Relaxed point defects in Mg2B2O5 (P-1)

Each is one defect in a periodic cell, named by the atoms that it adds and removes. Nearby atoms may have rearranged, and its site needn't be the most stable one. Unless it was free, the lattice is the bulk crystal's, which may come from another functional.

One O vacancy (B24Mg24O59, charge +2), relaxed in r2SCAN:
107
Lattice="-3.3863 3.8636 8.9073 -9.1029 -6.1655 -0.001 6.1764 -2.2853 8.9161" pbc="T T T"
Mg -5.347 -4.097 0.918
B -2.08 -1.135 1.439
O -8.458 -6.001 1.588
O -6.906 -3.833 2.302
O -3.806 -3.815 2.294
O -1.38 -1.533 2.615
O -4.439 -1.529 2.656
Mg -0.945 0.428 3.046
Mg -6.803 -5.719 3.053
B -0.913 -2.766 3.146
B -7.122 -2.822 3.196
B -3.997 -2.78 3.169
O 0.646 0.369 4.35
O -5.386 -5.638 4.422
O -2.455 0.555 4.375
O -6.976 -2.953 4.532
O -3.825 -2.858 4.496
O -0.728 -2.816 4.473
B -8.437 -5.209 5.453
B -5.203 -5.702 5.749
Mg 0.758 -2.938 5.704
Mg -5.386 -2.793 5.74
Mg -2.299 -2.749 5.731
B -2.279 0.489 5.707
Mg -8.493 -2.589 5.784
O -4.95 -0.766 6.23
O -1.808 -0.745 6.233
O -4.812 -6.958 6.296
O -8.446 -4.654 6.587
O -5.362 -4.659 6.626
O -2.195 -4.608 6.622
O -2.449 1.527 6.586
O -6.939 -2.473 7.294
O -3.809 -2.462 7.283
O 2.324 -2.511 7.269
O -10.007 -2.447 7.294
O -0.565 -2.383 7.254
B -4.002 -7.335 7.421
B -7.291 -1.172 7.414
B -4.221 -1.173 7.392
B -1.068 -1.124 7.389
B 2.247 -1.419 7.882
Mg -6.841 -4.295 8.031
Mg -3.766 -4.347 7.993
Mg -0.678 -4.327 8.017
Mg -4.037 1.781 7.968
Mg -0.967 1.834 8.038
O -3.818 -6.453 8.441
O -4.048 -0.303 8.422
O -0.924 -0.265 8.436
O -0.697 -6.444 8.453
O -7.142 -0.33 8.458
O 2.163 -0.307 8.475
O -5.634 1.852 9.329
O -8.456 -4.301 9.352
O -5.346 -4.304 9.411
O -2.249 -4.284 9.398
O 0.859 -4.286 9.378
O -2.519 1.861 9.373
Mg -2.263 -6.385 9.819
Mg -5.619 -0.257 9.834
Mg -2.538 -0.242 9.828
Mg -5.321 -6.322 9.915
Mg 0.525 -0.196 9.903
B -8.294 -3.426 10.392
B -2.084 -3.426 10.442
B 1.023 -3.414 10.409
O 3.711 -2.114 10.432
B -2.346 2.736 10.397
B -5.176 -3.435 10.452
O -8.709 -2.141 10.493
O -5.574 -2.148 10.549
O 0.623 -2.117 10.497
O -2.474 -2.131 10.55
O -3.809 -6.119 11.243
O -4.086 0.059 11.194
O 2.155 0.062 11.198
O -0.981 0.069 11.266
O -4.48 -3.854 11.631
O -1.39 -3.853 11.621
O -7.598 -3.833 11.564
O -1.621 2.343 11.561
B -7.121 -5.065 12.075
B -4 -5.09 12.128
Mg -7.153 -1.81 12.083
Mg -4.06 -1.798 12.078
Mg -0.959 -1.823 12.074
Mg 2.153 -1.809 12.069
B -1.182 1.121 12.117
O -5.638 -1.724 13.332
O -2.535 -1.695 13.335
O 0.579 -1.719 13.304
O 2.193 1.032 13.398
O -3.789 -5.202 13.452
O -1.013 1.101 13.459
B -2.31 -1.799 14.649
B 0.772 -1.812 14.628
Mg 0.619 1.069 14.6
Mg -5.409 -5.05 14.673
B -5.42 -1.787 14.651
O -1.776 -3.007 15.141
O -4.969 -3.039 15.163
O 0.58 -0.773 15.505
O -2.518 -0.802 15.559
O 2.125 1.409 16.206
B -4.26 -3.442 16.331
Mg -0.965 -0.62 16.905

One O vacancy (B24Mg24O59, charge +1, atomic moments summing to 0.5 μB), loosely relaxed in r2SCAN:
107
Lattice="-3.3863 3.8636 8.9073 -9.1029 -6.1655 -0.001 6.1764 -2.2853 8.9161" pbc="T T T"
Mg -5.349 -4.094 0.92
B -2.065 -1.123 1.476
O -8.45 -5.999 1.631
O -6.915 -3.83 2.311
O -3.802 -3.806 2.298
O -1.354 -1.539 2.642
O -4.445 -1.53 2.661
Mg -6.834 -5.713 3.121
Mg -0.897 0.44 3.137
B -7.104 -2.799 3.193
B -3.989 -2.772 3.176
B -0.897 -2.777 3.163
O -5.354 -5.602 4.41
O -2.459 0.561 4.393
O -6.923 -2.896 4.521
O -3.8 -2.846 4.501
O -0.706 -2.842 4.489
O 0.686 0.284 4.478
B -5.168 -5.671 5.736
Mg 0.801 -2.882 5.714
Mg -5.37 -2.774 5.749
Mg -2.28 -2.76 5.746
B -2.28 0.492 5.721
B 0.85 0.533 5.737
Mg -8.48 -2.729 5.775
O -4.951 -0.747 6.24
O -1.826 -0.749 6.24
O -4.74 -6.921 6.263
O -8.439 -4.681 6.625
O -5.338 -4.637 6.618
O -2.212 -4.628 6.616
O -2.461 1.523 6.604
O 2.276 -2.39 7.171
O -10.026 -2.465 7.298
O -6.942 -2.469 7.302
O -3.817 -2.445 7.294
O -0.643 -2.424 7.266
B -3.998 -7.323 7.418
B -7.325 -1.172 7.407
B -4.226 -1.155 7.402
B -1.096 -1.148 7.396
B 2.048 -1.145 7.48
Mg -6.871 -4.323 8.022
Mg -3.778 -4.343 7.993
Mg -0.683 -4.346 8.004
Mg -4.039 1.799 7.978
Mg -0.944 1.812 8.023
O -3.817 -6.45 8.446
O -7.154 -0.307 8.437
O -4.053 -0.287 8.434
O -0.939 -0.287 8.439
O 2.164 -0.26 8.44
O -0.702 -6.456 8.452
O -5.63 1.877 9.35
O -8.481 -4.295 9.373
O -5.355 -4.303 9.398
O -2.255 -4.29 9.389
O 0.853 -4.277 9.374
O -2.517 1.876 9.373
Mg -2.278 -6.388 9.835
Mg -5.632 -0.241 9.826
Mg -2.532 -0.239 9.828
Mg -5.359 -6.368 9.874
Mg 0.562 -0.215 9.861
B -8.306 -3.422 10.405
B -5.186 -3.434 10.434
B -2.086 -3.427 10.427
B 1.021 -3.409 10.411
B -2.33 2.74 10.404
O -8.707 -2.132 10.509
O -5.583 -2.142 10.532
O -2.485 -2.136 10.531
O 0.617 -2.118 10.512
O 3.719 -2.114 10.495
O -3.822 -6.119 11.239
O -4.086 0.054 11.196
O -0.977 0.055 11.228
O 2.148 0.065 11.199
O -1.586 2.335 11.546
O -7.597 -3.829 11.573
O -4.484 -3.847 11.608
O -1.377 -3.84 11.598
B -7.129 -5.066 12.079
B -4.013 -5.085 12.117
Mg -7.15 -1.809 12.067
Mg -4.053 -1.81 12.068
Mg -0.946 -1.819 12.064
Mg 2.171 -1.803 12.066
B -1.16 1.102 12.087
O -5.632 -1.735 13.322
O -2.527 -1.721 13.322
O 0.584 -1.714 13.309
O -3.806 -5.177 13.44
O 2.181 1.025 13.404
O -0.984 1.066 13.421
B -5.427 -1.804 14.644
B -2.323 -1.817 14.641
B 0.77 -1.793 14.634
Mg 0.597 1.102 14.614
Mg -5.41 -5.063 14.668
O -1.845 -3.048 15.145
O -4.975 -3.051 15.16
O -2.511 -0.798 15.538
O 0.573 -0.753 15.511
O 2.109 1.414 16.211
B -4.26 -3.458 16.327
Mg -0.971 -0.529 16.897

One B vacancy (B23Mg24O60, charge -3), relaxed in r2SCAN:
107
Lattice="-3.3863 3.8636 8.9073 -9.1029 -6.1655 -0.001 6.1764 -2.2853 8.9161" pbc="T T T"
Mg -5.35 -4.084 0.892
O -8.438 -6.035 1.414
B -2.047 -1.137 1.489
O -6.882 -3.788 2.215
O -3.784 -3.774 2.313
O -1.351 -1.562 2.657
O -4.449 -1.515 2.688
Mg -6.887 -5.684 3.141
B -7.025 -2.771 3.113
Mg -0.903 0.453 3.138
B -3.969 -2.752 3.205
B -0.888 -2.807 3.169
O -8.455 -5.432 4.114
O -5.337 -5.56 4.398
O -6.804 -2.869 4.424
O -2.491 0.547 4.379
O -0.691 -2.9 4.488
O -3.758 -2.827 4.523
Mg -8.438 -3.885 5.148
B -5.177 -5.641 5.725
B -2.205 0.452 5.704
Mg 0.787 -2.775 5.803
Mg -5.383 -2.733 5.784
Mg -2.234 -2.697 5.842
O -4.737 -6.893 6.23
O -4.777 -0.703 6.154
O -1.665 -0.732 6.176
O -2.284 -4.654 6.593
O -5.325 -4.611 6.605
O -2.489 1.48 6.584
O 0.734 -0.966 6.721
O -8.462 -4.314 6.909
O -0.826 -2.553 7.324
O -3.78 -2.442 7.283
O 2.436 -2.446 7.296
B -0.685 -1.111 7.281
B -4.052 -7.318 7.405
O -6.552 -2.297 7.436
B -4.185 -1.157 7.372
B -7.225 -1.142 7.406
B 1.814 -1.233 7.539
O -10.439 -2.459 7.569
Mg -0.703 -4.355 7.978
Mg -6.943 -4.25 7.962
Mg -3.809 -4.339 7.974
Mg -4.004 1.786 7.962
Mg -0.874 1.798 7.99
O -3.834 -6.438 8.422
O -0.72 -6.359 8.436
O -4.082 -0.308 8.429
O -0.892 -0.329 8.473
O 2.18 -0.343 8.515
O -7.203 -0.243 8.468
O -5.392 -4.276 9.383
O -2.308 -4.293 9.395
O 0.851 -4.237 9.393
O -2.53 1.77 9.376
O -5.61 1.866 9.362
O -8.523 -4.307 9.554
Mg -2.471 -0.276 9.733
Mg -5.42 -6.378 9.812
Mg -2.302 -6.4 9.826
Mg -5.633 -0.236 9.798
Mg 0.582 -0.169 9.836
B -2.324 2.714 10.33
B -5.218 -3.41 10.413
B -2.092 -3.418 10.404
B 1.028 -3.381 10.429
B -8.3 -3.411 10.514
O -5.61 -2.118 10.524
O -2.51 -2.135 10.53
O 0.644 -2.086 10.543
O 3.725 -2.131 10.51
O -8.661 -2.099 10.57
O -3.895 -6.09 11.15
O -4.088 0.032 11.189
O -1.005 0.05 11.263
O 2.154 0.098 11.27
O -1.32 -3.807 11.538
O -1.603 2.348 11.52
O -4.508 -3.824 11.58
O -7.558 -3.788 11.68
B -4.077 -5.089 12.066
Mg -7.155 -1.766 12.074
Mg -4.038 -1.813 12.07
Mg -0.951 -1.809 12.073
Mg 2.176 -1.782 12.073
B -1.188 1.123 12.093
B -7.125 -5.049 12.169
O -2.514 -1.782 13.325
O -5.62 -1.74 13.296
O 0.581 -1.69 13.3
O -3.884 -5.196 13.383
O -0.999 1.107 13.429
O 2.158 1.017 13.493
B -5.445 -1.811 14.627
B 0.825 -1.785 14.618
Mg -5.364 -5.085 14.742
B -2.27 -1.867 14.655
Mg 0.531 1.122 14.711
O -4.98 -3.037 15.143
O -1.705 -3.043 15.144
O -2.501 -0.807 15.509
O 0.587 -0.782 15.517
O 2.014 1.41 16.232
B -4.385 -3.441 16.392
Mg -0.972 -0.488 16.887

One B vacancy (B23Mg24O60, charge -2, atomic moments summing to 0.8 μB), loosely relaxed in r2SCAN:
107
Lattice="-3.3863 3.8636 8.9073 -9.1029 -6.1655 -0.001 6.1764 -2.2853 8.9161" pbc="T T T"
Mg -5.339 -4.096 0.885
O -8.444 -6.007 1.52
B -2.039 -1.131 1.502
O -6.876 -3.786 2.225
O -3.79 -3.786 2.309
O -4.437 -1.522 2.678
O -1.33 -1.548 2.667
B -6.996 -2.743 3.093
Mg -6.891 -5.658 3.173
B -3.963 -2.759 3.201
B -0.881 -2.8 3.179
Mg -0.888 0.477 3.175
O -8.448 -5.272 4.236
O -5.338 -5.584 4.397
O -6.757 -2.815 4.408
O -2.487 0.563 4.386
O -0.684 -2.893 4.498
O -3.745 -2.828 4.52
Mg -8.418 -3.61 5.14
B -5.17 -5.661 5.724
B -2.211 0.457 5.71
Mg 0.792 -2.788 5.813
Mg -5.354 -2.741 5.788
Mg -2.228 -2.707 5.843
O -4.721 -6.902 6.24
O -4.843 -0.719 6.194
O -1.676 -0.729 6.184
O -2.278 -4.663 6.593
O -5.332 -4.63 6.602
O -2.481 1.486 6.595
O 0.732 -0.944 6.725
O -8.478 -4.448 6.824
O -0.809 -2.55 7.33
O 2.419 -2.451 7.306
O -3.813 -2.445 7.298
B -0.697 -1.113 7.286
B -4.03 -7.319 7.413
O -6.737 -2.424 7.367
B -7.296 -1.2 7.383
B -4.193 -1.152 7.388
O -10.291 -2.486 7.486
B 1.819 -1.233 7.54
Mg -6.896 -4.356 7.979
Mg -0.702 -4.366 7.979
Mg -3.798 -4.346 7.973
Mg -4.014 1.791 7.975
Mg -0.943 1.764 8.015
O -3.827 -6.444 8.436
O -0.714 -6.396 8.441
O -7.186 -0.297 8.434
O -4.066 -0.293 8.432
O -0.89 -0.312 8.471
O 2.189 -0.326 8.503
O -5.378 -4.29 9.374
O -2.299 -4.297 9.388
O 0.861 -4.26 9.385
O -2.528 1.816 9.4
O -5.61 1.865 9.377
O -8.491 -4.286 9.451
Mg -5.409 -6.39 9.822
Mg -2.294 -6.388 9.829
Mg -2.474 -0.269 9.752
Mg -5.634 -0.233 9.801
Mg 0.586 -0.182 9.845
B -5.218 -3.407 10.392
B -2.084 -3.408 10.387
B 1.039 -3.393 10.417
B -2.332 2.733 10.382
B -8.303 -3.41 10.456
O -8.688 -2.111 10.547
O -5.622 -2.12 10.5
O -2.505 -2.128 10.521
O 0.656 -2.097 10.529
O 3.74 -2.124 10.527
O -3.883 -6.082 11.176
O -4.089 0.041 11.193
O -0.986 0.075 11.26
O 2.152 0.091 11.253
O -1.305 -3.793 11.519
O -7.588 -3.806 11.63
O -4.509 -3.81 11.559
O -1.617 2.36 11.566
B -7.14 -5.052 12.144
B -4.083 -5.061 12.064
Mg -7.155 -1.786 12.065
Mg -4.043 -1.809 12.067
Mg -0.946 -1.799 12.07
Mg 2.174 -1.788 12.077
B -1.183 1.126 12.115
O -5.626 -1.761 13.299
O -2.517 -1.771 13.315
O 0.581 -1.697 13.308
O -3.905 -5.133 13.389
O -0.999 1.092 13.447
O 2.142 1.028 13.469
B -2.298 -1.872 14.646
B -5.448 -1.827 14.63
B 0.807 -1.786 14.628
Mg -5.403 -5.076 14.731
Mg 0.534 1.122 14.71
O -1.791 -3.08 15.134
O -4.989 -3.055 15.159
O -2.502 -0.82 15.515
O 0.59 -0.772 15.521
O 2.056 1.411 16.235
B -4.335 -3.464 16.371
Mg -0.966 -0.506 16.888

One interstitial O atom (B24Mg24O61, charge -2), loosely relaxed in r2SCAN:
109
Lattice="-3.3863 3.8636 8.9073 -9.1029 -6.1655 -0.001 6.1764 -2.2853 8.9161" pbc="T T T"
Mg -5.394 -4.05 0.944
B -2.054 -1.152 1.503
O -8.45 -6.028 1.57
O -6.946 -3.835 2.295
O -3.812 -3.817 2.311
O -1.339 -1.568 2.671
O -4.384 -1.534 2.669
Mg -6.91 -5.647 3.121
Mg -0.938 0.517 3.138
B -3.985 -2.757 3.182
B -0.879 -2.807 3.184
O -8.491 -5.64 4.389
O -5.377 -5.61 4.386
O -2.528 0.508 4.39
O -3.765 -2.874 4.512
O -0.665 -2.868 4.509
O -6.901 -2.757 4.464
B -5.164 -5.674 5.709
Mg -8.498 -2.783 5.672
Mg -5.386 -2.765 5.692
B -2.31 0.457 5.706
B 0.817 0.474 5.712
Mg -2.255 -2.795 5.754
Mg 0.847 -2.784 5.768
O -4.714 -6.916 6.229
O -4.924 -0.758 6.233
O -1.816 -0.771 6.229
O 1.273 -0.764 6.241
O -8.453 -4.655 6.589
O -2.223 -4.654 6.608
O -5.336 -4.635 6.582
O -2.498 1.482 6.598
O -10.084 -2.493 7.301
O -6.933 -2.466 7.292
O -3.812 -2.466 7.29
O -0.705 -2.463 7.29
O 2.408 -2.447 7.297
B -3.999 -7.326 7.399
B -7.354 -1.183 7.413
B -4.223 -1.182 7.401
B -1.107 -1.176 7.397
B 2.007 -1.156 7.403
Mg -6.89 -4.351 7.972
Mg -3.77 -4.351 8.025
Mg -0.682 -4.361 8.037
Mg -4.034 1.785 7.994
Mg -0.928 1.79 7.974
O -3.815 -6.451 8.415
O -0.717 -6.474 8.427
O -7.166 -0.31 8.436
O -4.048 -0.328 8.447
O -0.94 -0.306 8.431
O 2.198 -0.268 8.41
O -8.49 -4.298 9.36
O -5.379 -4.279 9.352
O -2.226 -4.291 9.366
O 0.846 -4.286 9.368
O -5.59 1.836 9.376
O -2.497 1.828 9.378
Mg -5.387 -6.374 9.85
Mg -5.656 -0.244 9.835
Mg 0.623 -0.218 9.819
Mg -2.312 -6.37 9.862
Mg -2.516 -0.316 9.855
B -8.331 -3.421 10.395
B -5.265 -3.444 10.435
B -2.329 2.719 10.397
B 0.744 -3.451 10.529
O -8.734 -2.133 10.486
O -5.657 -2.132 10.491
O 3.761 -2.141 10.494
O 0.764 -2.032 10.459
B -2.066 -3.566 10.573
O -2.464 -2.206 10.645
O -3.907 -6.158 11.164
O -0.581 -3.704 11.234
O -4.084 0.014 11.219
O -0.969 0.072 11.207
O 2.16 0.095 11.205
O -4.709 -3.881 11.629
O -7.643 -3.825 11.574
O -1.613 2.333 11.573
O -2.463 -4.405 11.776
B -1.038 -4.966 12.026
Mg -7.162 -1.811 12.043
Mg -0.89 -1.794 12.027
Mg 2.167 -1.838 11.972
B -7.135 -5.055 12.091
B -3.797 -5.025 12.051
Mg -4.028 -1.916 12.054
B -1.155 1.099 12.091
O -5.631 -1.73 13.307
O -2.483 -1.746 13.318
O 0.608 -1.707 13.312
O -3.894 -5.276 13.437
O -0.963 1.023 13.417
O 2.113 1.032 13.423
Mg -5.418 -5.102 14.61
B -5.435 -1.82 14.631
B -2.32 -1.814 14.646
B 0.791 -1.799 14.633
Mg 0.564 1.084 14.676
O -4.997 -3.071 15.138
O -1.914 -3.064 15.179
O -2.501 -0.775 15.515
O 0.587 -0.783 15.531
O 2.097 1.403 16.211
B -4.29 -3.482 16.315
Mg -1 -0.467 16.971

One interstitial O atom (B24Mg24O61, charge -1, atomic moments summing to 0.9 μB), loosely relaxed in r2SCAN:
109
Lattice="-3.3863 3.8636 8.9073 -9.1029 -6.1655 -0.001 6.1764 -2.2853 8.9161" pbc="T T T"
Mg -5.381 -4.065 0.933
B -2.066 -1.159 1.498
O -8.452 -6.023 1.583
O -6.943 -3.828 2.303
O -3.817 -3.819 2.307
O -1.347 -1.566 2.667
O -4.388 -1.539 2.663
Mg -6.901 -5.66 3.123
Mg -0.927 0.471 3.116
B -3.985 -2.763 3.181
B -0.882 -2.804 3.182
O -8.495 -5.595 4.389
O -5.384 -5.606 4.396
O -2.497 0.54 4.388
O -3.77 -2.873 4.512
O -0.669 -2.865 4.505
O -6.902 -2.747 4.47
B -5.166 -5.673 5.718
Mg -8.467 -2.791 5.737
Mg -5.364 -2.762 5.714
B -2.296 0.465 5.709
B 0.82 0.481 5.714
Mg -2.257 -2.797 5.752
Mg 0.845 -2.788 5.762
O -4.71 -6.915 6.235
O -4.921 -0.755 6.236
O -1.816 -0.767 6.225
O 1.277 -0.759 6.223
O -8.456 -4.654 6.596
O -2.224 -4.662 6.614
O -5.34 -4.635 6.591
O -2.484 1.494 6.597
O -10.061 -2.494 7.27
O -6.928 -2.469 7.29
O -3.809 -2.464 7.293
O -0.708 -2.464 7.286
O 2.401 -2.447 7.288
B -3.999 -7.323 7.406
B -7.343 -1.183 7.412
B -4.218 -1.178 7.404
B -1.109 -1.175 7.396
B 2.001 -1.157 7.394
Mg -6.889 -4.355 7.98
Mg -0.683 -4.36 8.027
Mg -3.774 -4.348 8.021
Mg -4.037 1.784 7.997
Mg -0.927 1.788 7.988
O -0.721 -6.485 8.426
O -3.821 -6.45 8.429
O -7.162 -0.314 8.436
O -4.045 -0.322 8.447
O -0.943 -0.307 8.431
O 2.185 -0.273 8.408
O -8.488 -4.29 9.365
O -5.379 -4.291 9.364
O -2.227 -4.299 9.381
O 0.84 -4.306 9.364
O -5.601 1.833 9.37
O -2.497 1.838 9.378
Mg -5.407 -6.391 9.841
Mg -2.299 -6.394 9.838
Mg -5.652 -0.245 9.835
Mg 0.613 -0.207 9.815
Mg -2.519 -0.304 9.851
B -8.332 -3.418 10.402
B -5.27 -3.445 10.435
O 0.761 -2.051 10.444
B -2.331 2.72 10.401
B 0.756 -3.477 10.521
O -8.74 -2.13 10.496
O -5.65 -2.136 10.502
O 3.749 -2.145 10.495
B -2.059 -3.539 10.556
O -2.463 -2.199 10.652
O -3.913 -6.167 11.174
O -0.586 -3.692 11.235
O -4.085 0.022 11.214
O -0.966 0.07 11.2
O 2.152 0.082 11.206
O -4.699 -3.878 11.636
O -7.64 -3.826 11.578
O -1.623 2.332 11.58
O -2.454 -4.406 11.795
B -3.802 -5.01 11.991
B -1.023 -4.969 12.027
Mg 2.173 -1.843 11.991
B -7.143 -5.061 12.087
Mg -4.044 -1.878 12.051
Mg -7.172 -1.807 12.053
Mg -0.913 -1.77 12.061
B -1.158 1.095 12.087
O -2.504 -1.759 13.319
O -5.637 -1.73 13.306
O 0.607 -1.717 13.309
O -3.89 -5.262 13.407
O -0.966 1.008 13.411
O 2.117 1.026 13.419
B -5.432 -1.819 14.628
B -2.326 -1.819 14.646
B 0.793 -1.798 14.633
Mg -5.466 -5.092 14.65
Mg 0.555 1.086 14.671
O -4.968 -3.073 15.117
O -1.904 -3.067 15.173
O -2.506 -0.782 15.516
O 0.593 -0.779 15.526
O 2.11 1.41 16.211
B -4.273 -3.484 16.302
Mg -0.999 -0.469 16.96

One interstitial Mg atom (B24Mg25O60, charge +2), loosely relaxed in r2SCAN:
109
Lattice="-3.3863 3.8636 8.9073 -9.1029 -6.1655 -0.001 6.1764 -2.2853 8.9161" pbc="T T T"
Mg -5.37 -3.827 1.072
B -2.063 -1.099 1.501
O -8.425 -5.967 1.602
O -6.945 -3.771 2.301
O -3.806 -3.746 2.35
O -4.452 -1.482 2.68
O -1.336 -1.507 2.657
Mg -6.941 -5.632 3.197
B -7.122 -2.737 3.184
B -3.977 -2.696 3.22
B -0.884 -2.747 3.18
Mg -0.933 0.499 3.157
O -8.515 -5.57 4.41
O -5.365 -5.574 4.392
O -2.503 0.579 4.41
O -6.89 -2.846 4.497
O -3.79 -2.75 4.544
O -0.678 -2.812 4.501
B -5.15 -5.685 5.712
Mg -5.377 -2.851 5.733
Mg -8.474 -2.767 5.676
Mg 0.845 -2.758 5.743
B -2.307 0.51 5.729
B 0.791 0.502 5.731
Mg -2.233 -2.736 5.753
O -4.676 -6.912 6.223
O 1.269 -0.73 6.24
O -1.864 -0.726 6.263
O -5.491 -0.797 6.548
O -5.331 -4.662 6.605
O -8.491 -4.634 6.623
O -2.236 -4.612 6.624
O -2.488 1.55 6.609
B -6.963 -1.06 7.173
O -7.018 -2.504 7.289
O -3.928 -2.422 7.269
O -0.734 -2.426 7.304
O 2.396 -2.42 7.297
B -3.982 -7.306 7.412
O -9.967 -2.413 7.367
B -1.138 -1.141 7.417
B 1.974 -1.142 7.407
B -4.373 -1.191 7.517
Mg -6.846 -4.456 7.931
Mg -0.992 1.71 7.949
Mg -3.793 -4.348 8
Mg -0.684 -4.3 7.988
Mg -4.047 1.848 8.012
O -3.823 -6.43 8.44
O -7.184 -0.385 8.434
O -4.08 -0.271 8.444
O 2.139 -0.274 8.448
O -0.628 -6.447 8.478
O -0.951 -0.272 8.451
Mg -8.444 -2.132 8.573
O -8.481 -4.12 9.344
O -5.392 -4.272 9.368
O -2.263 -4.271 9.381
O 0.846 -4.202 9.392
O -5.637 1.886 9.381
O -2.499 1.889 9.383
Mg -5.411 -6.374 9.836
Mg 0.572 -0.234 9.832
Mg -2.324 -6.353 9.852
Mg -5.653 -0.18 9.871
Mg -2.537 -0.21 9.853
B -5.239 -3.401 10.404
B -2.114 -3.393 10.412
B 1.015 -3.343 10.439
B -2.313 2.771 10.406
B -8.342 -3.41 10.516
O -8.675 -2.062 10.504
O -5.683 -2.118 10.507
O -2.526 -2.108 10.509
O 3.71 -2.095 10.522
O 0.588 -2.074 10.568
O -3.871 -6.072 11.229
O -4.106 0.075 11.21
O -0.968 0.095 11.205
O 2.11 0.102 11.198
O -1.54 2.385 11.548
O -4.532 -3.796 11.575
O -1.413 -3.792 11.597
O -7.694 -3.827 11.654
B -7.186 -5.08 12.12
B -4.067 -5.032 12.098
Mg -7.146 -1.766 12.093
Mg -4.06 -1.79 12.068
Mg -0.958 -1.781 12.073
Mg 2.156 -1.759 12.093
B -1.139 1.127 12.089
O -5.636 -1.73 13.335
O -2.545 -1.653 13.297
O -3.871 -5.087 13.429
O 0.587 -1.827 13.381
O -0.956 1.042 13.412
O 2.122 0.983 13.433
Mg -5.469 -5.051 14.65
B -2.299 -1.763 14.609
B -5.441 -1.781 14.655
B 0.63 -1.777 14.698
Mg 0.55 1.142 14.677
O -1.744 -2.99 15.049
O -4.989 -3.034 15.192
O -2.506 -0.765 15.532
O 0.574 -0.72 15.532
O 2.147 1.436 16.226
B -4.275 -3.399 16.329
Mg -0.983 -0.424 16.915

One interstitial B atom (B25Mg24O60, charge +3), loosely relaxed in r2SCAN:
109
Lattice="-3.3863 3.8636 8.9073 -9.1029 -6.1655 -0.001 6.1764 -2.2853 8.9161" pbc="T T T"
Mg -5.373 -4.261 0.882
B -2.062 -1.138 1.488
O -8.432 -6.009 1.647
O -3.887 -3.764 2.235
O -6.889 -3.804 2.272
O -4.552 -1.48 2.572
O -1.36 -1.563 2.657
B -6.94 -2.741 3.093
B -4.08 -2.731 3.108
Mg -6.901 -5.706 3.168
B -0.919 -2.788 3.202
Mg -0.862 0.451 3.165
O -5.394 -5.664 4.433
O -8.449 -5.639 4.424
O -3.902 -2.79 4.43
O -6.938 -2.653 4.404
O -0.757 -2.847 4.545
O -2.397 0.347 4.491
Mg -8.487 -2.794 5.725
Mg -5.42 -2.754 5.743
Mg -2.427 -2.775 5.655
Mg 0.827 -2.784 5.654
B 0.834 0.481 5.742
B -5.243 -5.724 5.76
B -2.215 0.348 5.814
O -4.934 -0.724 6.23
O -4.926 -7.01 6.337
O 1.264 -0.794 6.302
O -1.734 -0.916 6.4
O -8.439 -4.659 6.619
O -5.361 -4.649 6.596
O -2.27 -4.605 6.585
O -2.429 1.41 6.642
O -6.933 -2.452 7.241
O -10.077 -2.486 7.265
O -3.843 -2.457 7.266
B -4.052 -7.367 7.426
B -7.357 -1.176 7.381
B -4.239 -1.163 7.406
B 1.876 -1.039 7.523
B -1.068 -1.142 7.598
O -0.508 -2.444 7.77
O 1.866 -2.436 7.831
Mg -0.816 -4.594 7.895
Mg -3.855 -4.353 7.987
Mg -6.891 -4.298 8.003
Mg -4.009 1.782 8.001
Mg -0.912 1.829 8.017
O -3.821 -6.471 8.422
O -7.197 -0.323 8.435
O -0.738 -6.511 8.458
O -4.058 -0.314 8.453
O -0.911 -0.215 8.543
O 2.181 -0.153 8.458
B 0.679 -2.682 8.665
O 0.702 -4.107 9.192
O -5.37 -4.281 9.389
O -2.265 -4.286 9.375
O -8.48 -4.244 9.384
O -5.629 1.862 9.353
O -2.503 1.865 9.414
Mg -5.383 -6.377 9.843
Mg -2.336 -6.439 9.845
Mg -5.637 -0.248 9.84
Mg -2.551 -0.182 9.891
Mg 0.603 -0.035 9.915
O 0.62 -2.091 10.007
B -1.967 -3.349 10.282
B -5.201 -3.418 10.422
B 0.631 -3.463 10.541
B -8.305 -3.433 10.453
O -5.627 -2.132 10.541
O 3.734 -2.127 10.533
B -2.337 2.725 10.45
O -8.732 -2.159 10.598
O -2.414 -2.133 10.574
O -3.854 -6.116 11.213
O -0.765 -3.696 11.211
O 2.146 0.001 11.22
O -4.094 0.031 11.25
O -0.94 0.073 11.267
O -7.597 -3.878 11.601
O -4.473 -3.831 11.581
O -1.644 2.314 11.638
B -7.082 -5.105 12.079
B -4.024 -5.077 12.091
Mg -7.213 -1.795 12.075
Mg -4.132 -1.838 12.085
Mg 2.315 -1.847 12.12
B -1.139 1.109 12.144
Mg -1.033 -1.695 12.193
O -2.597 -1.751 13.33
O -5.706 -1.727 13.313
O 0.628 -1.712 13.258
O -3.81 -5.162 13.409
O 2.296 0.982 13.387
O -0.923 1.007 13.478
Mg 0.748 1.067 14.527
B -5.486 -1.805 14.623
B 0.792 -1.788 14.6
Mg -5.347 -5.131 14.675
B -2.382 -1.817 14.651
O -5.005 -3.031 15.152
O -1.92 -3.042 15.161
O -2.539 -0.753 15.512
O 0.565 -0.741 15.472
O 2.108 1.386 16.184
B -4.308 -3.49 16.304
Mg -0.902 -0.627 16.871
